Relaxed surfaces of Cd2Gd3Bi3TeO13 (C2/m)

Miller indices refer to the conventional cell with roughly a = 26.3 Å, b = 5.6 Å, c = 11.1 Å, beta = 104.8°. A slab's termination, or an adsorbate's site, needn't be the most stable one. Unless it was free, the lattice is the bulk crystal's, which may come from another functional.

A (001) slab (6 Bi, 4 Cd, 6 Gd, 26 O and 2 Te atoms), relaxed in r2SCAN:
44
Lattice="5.5379 0 0 2.769 13.1053 0 0 0 25.7221" pbc="T T F"
Bi 5.538 10.968 7.643
O 4.191 9.438 7.97
O 6.884 9.438 7.97
Cd 5.538 7.924 8.712
Bi 5.538 0.317 9.199
O 4.139 11.792 9.31
O 6.936 11.792 9.31
Gd 2.769 9.778 9.796
O 4.038 7.652 10.287
O 7.038 7.652 10.287
O 1.37 0.917 10.826
O 4.168 0.917 10.826
Te 2.769 6.312 10.935
Bi 2.769 2.526 11.105
Gd 5.538 11.896 11.284
O 4.164 10.146 11.654
O 6.912 10.146 11.654
Gd 5.538 8.366 12.254
O 1.486 6.247 12.423
O 4.052 6.247 12.423
Cd 5.538 1.013 12.684
O 1.464 2.822 12.86
O 4.074 2.822 12.86
Cd 5.538 4.63 13.036
O 4.254 12.502 13.299
O 6.821 12.502 13.299
Gd 2.769 10.382 13.468
O 4.143 8.602 14.067
O 6.933 8.602 14.067
Gd 2.769 6.852 14.438
Bi 2.769 3.116 14.615
Te 5.538 12.436 14.787
O 1.37 4.725 14.894
O 4.168 4.725 14.894
O 4.269 11.096 15.435
O 6.807 11.096 15.435
Gd 5.538 8.97 15.925
O 4.168 6.956 16.411
O 6.908 6.956 16.411
Bi 5.538 5.325 16.521
Cd 2.769 10.824 17.009
O 4.115 9.309 17.752
O 6.96 9.309 17.752
Bi 2.769 7.78 18.078

A (11-3) slab (24 Bi, 16 Cd, 24 Gd, 104 O and 8 Te atoms), relaxed in r2SCAN:
176
Lattice="13.3946 0 0 6.1952 18.9843 0 0 0 26.799" pbc="T T F"
O 8.543 4.858 7.335
O 7.453 8.547 7.543
O 11.052 7.237 7.565
O 13.695 9.683 7.612
O 6.523 11.478 7.646
O 4.941 1.565 7.825
O 5.626 15.279 7.851
O 8.384 18.001 7.884
O 16.445 12.118 7.982
O 9.212 14.224 8.036
Bi 10.294 5.237 8.228
O 10.13 10.563 8.216
O 12.918 13.138 8.239
O 12.173 16.9 8.18
Bi 12.981 7.815 8.289
Cd 5.046 13.218 8.324
Te 6.321 9.762 8.368
Bi 15.715 10.269 8.434
Bi 0.871 0.458 8.54
Bi 3.751 3.133 8.451
Gd 7.85 15.826 8.696
Cd 7.099 5.559 8.774
Gd 9.522 8.629 8.831
Bi 17.678 16.537 8.777
Gd 10.493 18.428 8.817
Cd 6.788 2.048 8.868
Gd 8.739 12.28 8.875
Cd 14.867 13.583 8.944
Gd 12.168 11.255 8.951
Gd 11.33 14.721 8.995
O 5.645 3.921 9.104
Te 13.812 17.313 9.115
O 2.71 1.347 9.293
O 6.087 17.66 9.289
O 16.848 14.569 9.504
O 12.83 18.971 9.535
O 9.212 6.261 9.636
O 9.817 16.408 9.629
O 11.941 8.813 9.721
O 7.585 10.065 9.718
O 13.659 15.477 9.719
O 10.693 12.675 9.829
O 6.861 13.631 9.77
O 14.628 11.02 9.978
O 3.406 3.604 10.692
O 6.299 6.23 10.668
O 0.562 0.871 10.835
O 7.391 2.462 10.947
O 17.642 16.587 11.041
O 10.452 18.674 11.049
O 9.64 8.612 11.122
O 7.505 15.78 11.076
O 14.247 17.536 11.082
O 8.459 12.368 11.299
O 15.034 13.551 11.295
O 11.392 14.844 11.323
O 12.369 11.12 11.351
Bi 5.026 7.711 11.51
Cd 6.261 17.695 11.546
Bi 2.103 5.06 11.611
Gd 2.894 1.357 11.67
Gd 5.632 4.019 11.658
Cd 8.352 6.693 11.727
Te 7.333 13.925 11.663
Bi 16.973 14.6 11.658
Cd 8.137 10.165 11.91
Gd 9.904 16.552 11.873
Gd 6.355 0.178 11.988
Bi 12.721 2.148 11.958
Bi 11.453 9.174 11.991
Te 8.964 2.847 12.083
Bi 14.279 11.749 12.091
Gd 10.706 12.84 12.084
Gd 13.402 15.448 12.084
Cd 16.132 18.023 12.141
O 4.044 5.816 12.193
O 1.26 3.204 12.321
O 6.854 8.311 12.286
O 4.956 1.977 12.432
O 7.939 4.482 12.398
O 11.887 0.174 12.625
O 8.642 1.002 12.661
O 8.904 14.416 12.759
O 11.995 17.074 12.815
O 8.14 18.218 12.75
O 10.222 10.582 12.875
O 15.712 15.802 12.964
O 13.001 13.199 13.077
O 4.545 8.085 13.678
O 1.834 5.482 13.791
O 5.552 4.21 13.941
O 7.324 10.701 13.879
O 9.406 3.066 14.005
O 8.642 6.869 13.995
O 2.71 1.298 14.094
O 12.859 2.125 14.13
O 6.395 0.323 14.323
O 9.607 16.802 14.357
O 16.286 18.08 14.434
O 10.692 12.973 14.469
Cd 1.415 3.261 14.614
O 13.503 15.468 14.562
Gd 4.145 5.836 14.671
Gd 6.84 8.444 14.671
Bi 3.267 9.535 14.664
Te 8.582 18.437 14.672
Bi 12.025 0.152 14.796
Gd 4.997 2.123 14.767
Cd 9.409 11.119 14.844
Bi 6.092 12.11 14.763
Gd 7.642 4.733 14.882
Cd 9.194 14.591 15.027
Gd 8.458 0.943 15.084
Bi 13.968 6.684 15.096
Te 10.213 7.359 15.092
Bi 15.444 16.224 15.144
Gd 11.915 17.265 15.097
Cd 11.285 3.589 15.209
Bi 12.52 13.572 15.245
O 6.154 6.44 15.432
O 5.177 10.165 15.404
O 15.907 7.733 15.46
O 9.087 8.917 15.456
O 7.905 12.671 15.631
O 7.094 2.61 15.706
O 3.3 3.748 15.673
O 13.299 4.697 15.713
O 10.041 5.505 15.679
O 10.156 18.821 15.808
O 10.79 1.428 15.92
O 11.248 15.055 16.086
O 14.14 17.68 16.063
O 16.313 10.263 16.777
O 6.853 8.61 16.926
O 3.887 5.808 17.036
O 10.685 7.654 16.985
O 9.96 11.22 17.036
O 5.604 12.472 17.033
O 7.729 4.876 17.126
O 8.333 15.023 17.116
O 4.716 2.313 17.22
O 14.092 6.715 17.25
O 8.641 0.954 17.462
O 11.459 3.625 17.466
Te 3.735 3.972 17.64
O 11.901 17.363 17.652
Gd 6.217 6.564 17.76
Cd 2.679 7.701 17.811
Gd 5.377 10.029 17.804
Cd 4.563 0.252 17.887
Gd 7.053 2.856 17.938
Gd 8.807 9.005 17.879
Gd 8.023 12.656 17.923
Bi 13.262 4.748 17.978
Cd 10.445 15.727 17.979
Gd 9.696 5.459 18.059
Bi 10.48 1.843 18.215
Bi 15.226 11.015 18.321
Bi 13.796 18.151 18.304
Cd 12.5 8.067 18.43
Te 11.225 11.524 18.387
O 4.628 8.147 18.515
O 7.416 10.723 18.538
Bi 4.564 13.47 18.465
Bi 7.249 16.049 18.521
O 5.374 4.384 18.575
O 8.335 7.061 18.719
O 14.496 9.166 18.773
O 6.411 0.735 18.93
O 9.163 3.284 18.872
O 11.92 6.006 18.904
O 11.023 9.808 19.108
O 3.851 11.601 19.143
O 10.092 12.739 19.212
O 6.493 14.05 19.187
O 8.999 16.435 19.412

A (100) slab (6 Bi, 4 Cd, 6 Gd, 26 O and 2 Te atoms, net moment 0.5 μB), relaxed in r2SCAN with the first 23 atoms held:
44
Lattice="5.5379 0 0 0 11.08 0 0 0 26.8758" pbc="T T F"
Bi 0 1.486 11.302
O 1.282 7.345 11.284
O 4.256 7.345 11.284
Gd 0 5.252 11.355
Te 0 8.762 11.793
O 1.356 1.321 12.868
O 4.182 1.321 12.868
Gd 2.769 3.285 13.052
O 1.38 5.137 13.12
O 4.158 5.137 13.12
O 1.285 9.006 13.243
O 4.253 9.006 13.243
Gd 2.769 6.983 13.382
Cd 2.769 10.776 13.624
Cd 0 1.372 14.752
Gd 0 5.164 14.993
O 1.484 3.142 15.132
O 4.053 3.142 15.132
O 1.389 7.011 15.256
O 4.148 7.011 15.256
Gd 0 8.862 15.323
O 1.413 10.827 15.508
O 4.125 10.827 15.508
Bi 0 6.051 7.714
O 1.323 7.843 7.984
O 4.215 7.843 7.984
Bi 0 9.405 7.96
O 1.399 5.334 9.139
O 4.139 5.334 9.139
Bi 2.769 3.597 9.349
Cd 2.769 7.174 9.621
O 1.396 3.3 10.943
O 4.142 3.3 10.943
Te 2.769 3.354 16.589
O 1.501 4.786 17.059
O 4.037 4.786 17.059
Gd 2.769 6.951 17.128
Bi 2.769 10.631 17.125
O 1.385 8.913 17.375
O 4.153 8.913 17.375
Cd 0 5.281 18.543
O 1.329 6.858 19.081
O 4.209 6.858 19.081
Bi 0 8.518 19.064

A (20-1) slab (12 Bi, 8 Cd, 12 Gd, 52 O and 4 Te atoms), relaxed in r2SCAN:
88
Lattice="5.5379 0 0 2.769 14.8511 0 0 0 34.2902" pbc="T T F"
O 3.382 0.657 7.945
Cd 5.21 6.591 8.547
O 6.727 8.043 8.737
Te 2.367 3.871 8.795
O 3.528 5.465 8.934
Bi 5.498 13.955 9.038
Cd 5.093 1.366 9.077
O 1.134 5.157 9.541
O 4.074 8.313 9.656
Bi 5.678 9.535 9.667
O 1.123 2.614 9.849
O 3.655 3.063 9.97
O 3.733 14.555 10.009
O 3.854 0.011 10.596
Gd 2.488 6.995 10.667
Gd 5.334 4.238 11.303
O 6.396 8.818 11.487
Gd 2.517 1.749 11.695
Bi 8.059 13.994 11.926
O 3.926 5.816 11.998
O 1.141 5.936 12.18
O 3.24 8.305 12.618
O 3.944 3.067 12.741
O 1.19 3.205 12.756
O 1.016 0.424 12.88
Bi 2.278 10.032 12.935
Gd 5.277 7.35 13.103
O 3.852 0.294 13.226
Gd 2.573 4.814 13.628
Gd 5.373 2.118 14.246
O 6.327 9.206 14.262
O 3.427 10.108 14.78
O 4.038 6.418 14.919
O 6.617 6.403 14.967
Bi 5.546 14.504 14.953
O 4.083 3.887 15.365
O 1.104 3.871 15.531
Cd 2.609 8.07 15.588
O 1.448 1.067 15.66
Bi 5.316 10.295 15.805
O 4.157 0.827 15.926
Te 5.34 5.271 15.94
Cd 2.721 2.627 16.737
O 4.3 8.894 17.042
O 6.906 9.222 17.137
Cd 5.653 0.726 17.593
Te 5.799 12.959 18.322
O 4.216 2.528 18.383
Bi 5.766 8.006 18.491
Cd 2.956 10.206 18.49
O 1.395 2.257 18.662
O 4.501 14.322 18.819
O 7.067 14.341 18.906
O 4.493 11.756 19.186
O 7.062 11.812 19.314
Bi 5.604 3.649 19.411
O 4.412 8.967 19.837
O 1.667 8.901 19.858
Gd 3 1.166 20.103
Gd 3.028 13.317 20.663
O 4.494 2.956 21.097
Gd 5.798 10.696 21.078
O 1.783 2.877 21.41
Bi 3.031 8.155 21.387
O 1.662 0.061 21.593
O 4.433 0.146 21.579
O 4.431 12.138 22.072
O 7.19 12.166 22.151
Bi 3.048 4.138 22.398
O 4.394 9.339 22.522
O 7.186 9.323 22.508
Gd 0.31 1.512 22.619
Gd 5.83 13.768 23.016
O 4.493 3.29 23.712
Gd 3.042 11.063 23.675
Bi 5.8 8.669 24.245
O 4.66 0.341 24.306
O 1.824 3.519 24.268
O 1.671 0.593 24.477
O 4.356 12.898 24.791
O 7.176 9.9 25.134
O 7.38 12.791 25.068
Cd 3.231 1.911 25.222
O 4.484 9.98 25.164
Bi 5.617 4.183 25.268
Te 3.13 14.249 25.453
Cd 5.84 11.507 25.797
O 4.93 2.662 26.376

A (20-1) slab (18 Bi, 12 Cd, 18 Gd, 78 O and 6 Te atoms), relaxed in r2SCAN:
132
Lattice="5.5379 0 0 2.769 14.8511 0 0 0 43.7453" pbc="T T F"
O 3.257 0.773 7.864
Cd 5.11 6.673 8.591
Te 2.264 3.947 8.783
O 6.628 8.123 8.811
O 3.422 5.544 8.948
Bi 5.379 14.032 8.904
Cd 4.98 1.438 9.008
O 1.032 5.219 9.553
O 3.978 8.378 9.732
O 1.018 2.666 9.808
Bi 5.579 9.602 9.762
O 3.551 3.124 9.948
O 3.584 14.571 9.854
O 3.715 0.058 10.5
Gd 2.39 7.039 10.711
Gd 5.235 4.27 11.296
Gd 2.415 1.778 11.645
O 6.298 8.863 11.574
Bi 7.926 14.008 11.789
O 3.827 5.838 12.019
O 6.58 5.957 12.204
O 0.85 0.46 12.729
O 3.851 3.071 12.721
O 1.097 3.221 12.724
O 3.141 8.319 12.688
Bi 2.171 10.033 13.05
O 3.707 0.266 13.15
Gd 5.178 7.352 13.15
Gd 2.476 4.805 13.632
Gd 5.287 2.095 14.19
O 6.213 9.183 14.353
O 3.307 10.048 14.913
Bi 5.481 14.446 14.896
O 3.956 6.381 14.953
O 6.534 6.378 15.001
O 3.978 3.844 15.371
O 0.998 3.832 15.474
O 1.376 1.006 15.562
Cd 2.495 8.004 15.671
O 4.09 0.767 15.867
Te 5.253 5.218 15.948
Bi 5.198 10.227 15.921
Cd 2.659 2.556 16.692
O 4.169 8.821 17.16
O 6.775 9.116 17.246
Cd 5.532 0.677 17.553
Te 5.608 12.927 18.337
O 4.143 2.398 18.413
O 1.318 2.243 18.483
Bi 5.601 7.954 18.618
Cd 2.787 10.166 18.567
O 4.303 14.29 18.837
O 6.875 14.313 18.895
O 4.31 11.733 19.236
O 6.878 11.787 19.32
Bi 5.542 3.582 19.393
O 4.219 8.926 19.944
O 7.008 8.927 19.996
Gd 2.813 1.155 20.059
Gd 2.816 13.374 20.676
O 1.481 2.935 21.11
O 4.238 2.941 21.086
Gd 5.592 10.742 21.118
Bi 2.833 8.208 21.52
O 1.434 0.148 21.604
O 4.211 0.154 21.61
O 4.217 12.214 22.118
O 6.976 12.205 22.127
Bi 2.827 4.157 22.2
Gd 5.601 1.609 22.607
O 4.188 9.432 22.616
O 6.971 9.419 22.639
Gd 5.602 13.829 23.059
O 4.178 3.43 23.743
Gd 2.834 11.202 23.677
O 1.433 3.444 23.768
Bi 5.631 8.784 24.33
O 4.313 0.587 24.422
O 1.339 0.606 24.459
O 7.087 12.912 24.845
O 4.12 12.917 24.903
Cd 2.84 2.17 25.137
Bi 5.596 4.386 25.107
O 7.006 10.003 25.297
O 4.297 10.088 25.261
Te 2.816 14.287 25.4
Cd 5.629 11.68 26.198
O 4.391 3.231 26.497
O 1.464 3.46 26.546
Cd 2.933 9.824 27.044
Te 5.845 7.19 27.779
Bi 5.811 2.26 27.928
O 7.06 11.596 27.892
Cd 3.036 4.47 27.955
O 4.236 11.349 28.145
O 4.563 8.54 28.324
O 7.127 8.572 28.339
O 4.553 5.985 28.669
O 1.579 6.045 28.765
Bi 2.911 12.723 28.918
O 1.723 3.132 29.267
O 4.462 3.184 29.292
Gd 5.822 10.245 29.572
Gd 3.085 7.552 30.125
Gd 5.848 4.931 30.532
O 7.31 12.03 30.599
Bi 3.076 2.372 30.827
O 4.595 11.955 30.889
O 7.255 9.214 31.044
O 4.483 9.138 31.078
O 4.48 6.357 31.537
O 1.7 6.385 31.61
O 1.695 3.537 31.933
Bi 5.87 13.204 31.887
O 4.441 3.55 31.97
Gd 3.127 10.581 32.101
Gd 5.88 7.986 32.484
Gd 3.086 5.277 33.127
O 7.305 12.352 33.211
Bi 5.833 2.872 33.682
O 1.939 9.397 33.779
O 4.634 12.565 33.751
O 4.488 9.646 33.961
O 4.398 7.099 34.252
O 1.885 6.991 34.532
O 1.674 4.103 34.561
O 4.522 4.175 34.619
Cd 6.047 10.964 34.708
Bi 2.9 13.23 34.767
Te 3.175 8.448 34.924
Cd 5.88 5.704 35.247
O 2.209 11.703 35.867

A (710) slab (24 Bi, 16 Cd, 24 Gd, 104 O and 8 Te atoms, net moment 2 μB), relaxed in r2SCAN with the first 72 atoms held:
176
Lattice="11.08 0 0 -3.3375 23.1581 0 0 0 27.4716" pbc="T T F"
Cd 4.709 1.459 11.58
Te 6.723 4.778 11.597
Bi 3.604 14.72 11.623
Bi 5.98 11.482 11.731
Bi 1.486 18.094 11.724
Gd 3.285 21.369 11.673
Gd 8.502 1.591 11.782
Cd 7.148 14.832 11.795
Gd 5.252 18.123 11.768
Cd 8.337 8.308 11.937
Gd 6.983 21.55 11.949
Bi 2.919 5.047 12.008
Gd 10.233 5.018 11.964
Bi -1.575 11.659 12.001
Gd 1.12 1.771 12.058
Bi 0.801 8.421 12.109
Te -2.318 18.363 12.134
O 5.315 13.473 12.221
O 3.283 16.751 12.213
Cd -0.304 21.682 12.151
O 1.321 20.085 12.292
O 7.345 17.011 12.41
O 5.137 20.243 12.49
O 7.742 10.476 12.581
O -2.074 20.231 12.645
O 6.479 0.425 12.711
O 8.14 3.983 12.725
O 10.348 0.572 12.762
O 3.084 0.689 12.986
O 1.122 4.06 13.042
O -0.91 7.373 13.011
O 3.283 14.445 13.72
O 5.315 11.133 13.751
O 1.321 17.816 13.776
O 7.345 14.522 14.037
O 5.137 17.934 14
O -2.074 18.081 14.051
O 3.142 21.433 14.117
O 7.742 8.03 14.181
O 7.011 21.42 14.272
O 8.14 1.495 14.352
O 1.122 1.754 14.55
O 10.17 5.033 14.541
O -0.253 21.578 14.47
Te 6.723 0.143 14.628
Cd 1.372 19.982 14.611
Bi 3.604 10.085 14.653
Gd 3.285 16.734 14.704
Bi 5.98 6.847 14.761
Cd 7.148 10.197 14.826
Bi 1.486 13.459 14.754
Gd 5.252 13.488 14.798
Gd 5.164 20.114 14.813
Bi 2.919 0.412 15.038
Gd 10.233 0.383 14.994
Cd 8.337 3.673 14.967
Bi 9.505 7.024 15.031
Gd 6.983 16.915 14.98
Bi 0.801 3.786 15.139
Gd -2.218 20.294 15.089
O 3.283 12.116 15.243
Te 8.762 13.728 15.165
Cd -0.304 17.047 15.182
O 5.315 8.838 15.252
O 1.321 15.45 15.323
O 7.345 12.376 15.441
O 5.137 15.608 15.521
O 7.742 5.841 15.612
O -2.074 15.596 15.676
O 3.142 18.948 15.742
O 7.011 19.095 15.793
O 4.802 22.506 15.756
O 7.056 7.795 7.514
O -0.878 13.496 7.633
O 4.686 3.962 7.787
O 8.247 10.596 7.834
O 2.84 7.621 7.897
O 0.899 10.68 7.861
O 8.458 4.157 7.961
O 5.301 20.437 7.986
Bi -1.824 15.888 8.062
O 10.634 0.706 8.226
O 1.09 4.203 8.174
Cd 4.431 5.941 8.342
O -0.809 7.564 8.38
Te 6.848 9.408 8.351
O 7.638 17.3 8.358
Bi 3.58 19.454 8.51
Bi 2.677 9.508 8.581
Bi 0.683 12.687 8.612
Bi 5.852 16.116 8.576
Gd 6.588 3.062 8.659
Bi 1.289 22.549 8.744
Gd 8.485 6.114 8.813
Cd 8.42 12.649 8.777
Gd 5.383 22.676 8.841
O 5.073 1.344 8.889
Gd 10.319 3.038 8.889
Cd 2.956 3.191 8.879
O 7.76 14.695 8.914
Cd 7.002 19.415 8.891
Gd 1.019 6.169 8.974
Gd -0.86 9.522 9.009
O 3.184 21.652 9.009
Te -2.3 23.007 9.107
O 5.11 17.962 9.156
O 8.304 1.67 9.366
O 7.398 21.563 9.375
O 1.467 1.692 9.634
O 6.426 5.21 9.699
O 10.234 5.217 9.789
O 7.831 8.967 9.876
O -0.766 11.932 9.937
O 3.058 5.611 10.013
O 1.295 8.962 10.004
O 5.427 15.648 10.613
O 3.299 19.228 10.621
O 1.211 22.511 10.784
O 6.46 2.957 11.028
O 5.159 22.56 10.979
O -2.126 22.733 11.027
O 7.814 12.642 11.063
O 7.291 19.161 11.077
O 10.331 2.88 11.181
O 3.178 3.121 11.324
O 8.142 6.163 11.301
O 1.017 6.482 11.412
O -0.93 9.61 11.378
O -0.261 19.087 16.02
O -2.233 22.618 16.039
O 10.146 2.822 16.061
O 8.991 9.688 16.146
O 2.155 6.792 16.189
O 3.203 9.845 16.715
O 1.252 13.013 16.763
O 5.239 6.511 16.857
O 7.527 3.078 16.965
O 5.184 13.299 16.959
O 9.01 13.43 17.058
O 3.127 16.814 17.1
O 7.005 16.737 17.204
O 4.767 20.1 17.342
O 10.169 0.53 17.544
O -0.181 16.727 17.527
O -2.063 20.303 17.508
Cd 6.875 5.21 17.623
Bi 3.254 6.033 17.647
Te 3.428 18.678 17.679
Gd 5.12 9.006 17.794
Bi 1.568 9.054 17.779
Gd 3.309 12.344 17.775
Cd 1.464 15.354 17.812
Gd 5.1 15.542 17.831
Te 9 9.303 17.968
Gd 6.977 12.539 17.979
Gd 6.939 18.935 17.999
Cd 5.112 22.174 17.984
Bi 6.054 2.119 18.146
Bi 9.448 2.359 18.063
O 7.315 8.502 18.087
Gd 8.785 15.746 18.117
Bi -0.466 18.8 18.134
Cd -0.291 12.442 18.237
Bi -2.508 22.234 18.205
O 5.27 10.966 18.384
O 3.205 14.31 18.562
O 4.917 17.857 18.605
O 3.235 7.921 18.688
O 1.439 10.874 18.682
O 8.817 11.021 18.654
O 7.737 1.087 18.794
O 6.977 14.459 18.828
O -2.251 17.92 18.848
O 6.884 21.231 18.815
O 6.005 3.937 19.077
O -0.374 14.439 19.114

A (312) slab (24 Bi, 16 Cd, 24 Gd, 104 O and 8 Te atoms), relaxed in r2SCAN with the first 110 atoms held:
176
Lattice="15.5162 0 0 -3.5464 15.2599 0 0 0 32.0328" pbc="T T F"
Gd 11.303 11.631 12.011
O -0.028 13.256 11.979
Cd 2.119 12.533 12.144
Bi 4.892 10.32 12.223
O -1.951 11.135 12.23
O 11.549 9.142 12.254
O 11.925 4.848 12.497
Bi 9.885 5.238 12.546
Gd -1.55 8.876 12.541
O 9.978 2.945 12.608
O 2.775 10.359 12.629
O 8.085 1.025 12.836
Gd 12.41 2.508 12.924
Bi 0.975 6.146 12.919
O 0.882 8.439 12.856
O -1.065 6.536 12.968
O 12.811 0.249 13.234
Bi 5.968 1.064 13.242
O 14.828 2.242 13.21
Cd 5.194 14.111 13.32
O 7.342 13.388 13.485
O -1.401 14.799 13.5
Gd 11.527 15.013 13.453
O 2.875 14.201 13.599
Te 8.14 11.614 13.842
Gd -1.223 12.389 13.942
O 12.088 12.794 13.867
O 9.959 10.927 14.015
O 10.474 6.479 14.104
O 8.488 4.619 14.258
O 1.307 12.009 14.255
Bi 6.37 4.893 14.391
Cd 12.727 5.981 14.357
Cd 10.684 8.733 14.391
Bi 1.525 9.821 14.357
O 6.588 2.706 14.494
O -0.593 10.096 14.49
O 12.938 8.236 14.644
O 13.452 3.787 14.734
Gd 9.118 2.325 14.807
O 11.323 1.92 14.882
Te -0.244 3.1 14.907
O 5.021 0.514 15.15
O 5.75 15.176 15.249
O 0.553 1.327 15.263
Gd 8.338 14.961 15.295
Cd 2.701 0.604 15.428
O 8.584 12.472 15.539
Bi 1.927 13.65 15.507
O 10.601 14.466 15.515
O 8.961 8.179 15.781
Bi 6.921 8.568 15.83
Gd 11.001 12.206 15.825
O 7.013 6.275 15.892
O -0.189 13.69 15.913
O 5.12 4.355 16.12
O -2.083 11.769 16.14
Gd 9.445 5.839 16.208
Bi -1.99 9.477 16.203
O 11.486 9.866 16.252
O 9.846 3.579 16.518
Bi 3.003 4.395 16.526
O 11.863 5.573 16.494
Cd 5.776 2.181 16.605
Gd 12.109 3.084 16.737
O 7.923 1.458 16.77
O 14.696 2.869 16.784
O 3.456 2.271 16.883
Te 5.175 14.945 17.126
Gd 14.875 0.46 17.226
O 12.67 0.865 17.151
O 6.994 14.258 17.299
O 7.509 9.809 17.389
O 1.889 0.079 17.539
O 5.523 7.949 17.543
Cd 9.763 9.312 17.642
Bi -1.44 13.152 17.642
Bi 3.405 8.224 17.675
Cd 7.719 12.064 17.675
O 3.623 6.036 17.778
O 11.959 13.426 17.774
O 9.973 11.566 17.928
O 10.487 7.118 18.018
Gd 6.154 5.656 18.091
O 8.358 5.251 18.166
Te 12.307 6.431 18.191
O 2.056 3.844 18.434
O 6.332 3.246 18.533
O 13.105 4.657 18.547
Gd 8.919 3.032 18.58
Cd -0.264 3.934 18.712
O 9.165 0.543 18.823
Bi 2.509 1.721 18.791
O 11.182 2.536 18.799
Gd 11.583 0.277 19.109
O 5.996 11.509 19.065
Bi 3.956 11.899 19.114
O 0.392 1.76 19.197
O 4.048 9.606 19.177
O 2.155 7.686 19.404
O 10.469 15.1 19.425
Gd 6.481 9.169 19.492
Bi 10.561 12.807 19.487
O 8.521 13.197 19.536
O 6.881 6.91 19.802
Bi 0.039 7.725 19.81
O 8.898 8.903 19.779
Cd 2.811 5.512 19.889
Gd 9.144 6.414 20.022
O 4.959 4.789 20.054
O 11.197 13.483 7.685
Bi 9.096 13.382 7.764
Gd 11.852 11.259 8.117
O -1.528 11.292 8.267
O 9.476 11.445 8.34
Bi 12.86 1.962 9.267
O 14.865 1.522 9.392
O 11.521 9.457 9.371
O 9.349 14.816 9.35
O 7.415 12.72 9.681
Gd 11.737 14.556 9.684
Bi 5.413 12.866 9.945
O 12.157 12.238 10.038
O -1.401 14.271 10.03
Cd 8.352 10.678 10.059
Gd -1.211 12.011 10.174
O 5.573 10.647 10.314
Te 11.041 8.204 10.647
O 13.424 3.382 10.733
O 13.136 7.66 10.8
O 9.22 8.902 10.822
O 11.52 1.34 10.96
Bi 9.351 1.559 11.091
Cd 0.073 2.804 11.097
Cd 13.579 5.56 11.089
O 6.014 14.647 11.183
O 0.557 4.984 11.293
O 0.981 0.738 11.521
Gd 8.516 14.242 11.488
O 10.802 13.916 11.603
Te -0.837 15.155 11.652
O 8.818 11.915 12.009
O 4.491 12.39 11.998
O 0.44 5.655 20.035
O 11.629 6.13 20.024
Te 5.768 2.89 20.381
O 9.644 4.129 20.429
O 7.496 2.047 20.512
Gd 11.931 3.803 20.545
O 4.373 13.061 20.74
O 14.432 3.398 20.849
Bi 14.642 1.226 20.941
Cd 6.868 12.485 20.944
Cd 4.857 15.241 20.936
O 12.473 1.445 21.073
O 11.227 9.143 21.212
O 7.311 10.385 21.233
O 7.023 14.663 21.3
Te 9.406 9.841 21.386
O -0.642 7.398 21.718
Gd 6.142 6.034 21.859
O 6.332 3.774 22.002
O 8.29 5.807 21.995
Cd 12.094 7.367 21.974
Bi -0.482 5.179 22.087
Gd 8.709 3.489 22.349
O 13.032 5.325 22.352
O 9.128 1.263 22.641
O 11.097 3.229 22.683
O 8.926 8.589 22.663
Bi 11.133 0.823 22.766
O 10.97 6.6 23.692
O 6.458 6.754 23.765
Gd 8.595 6.786 23.916
O 9.25 4.562 24.347
Bi 11.351 4.663 24.269
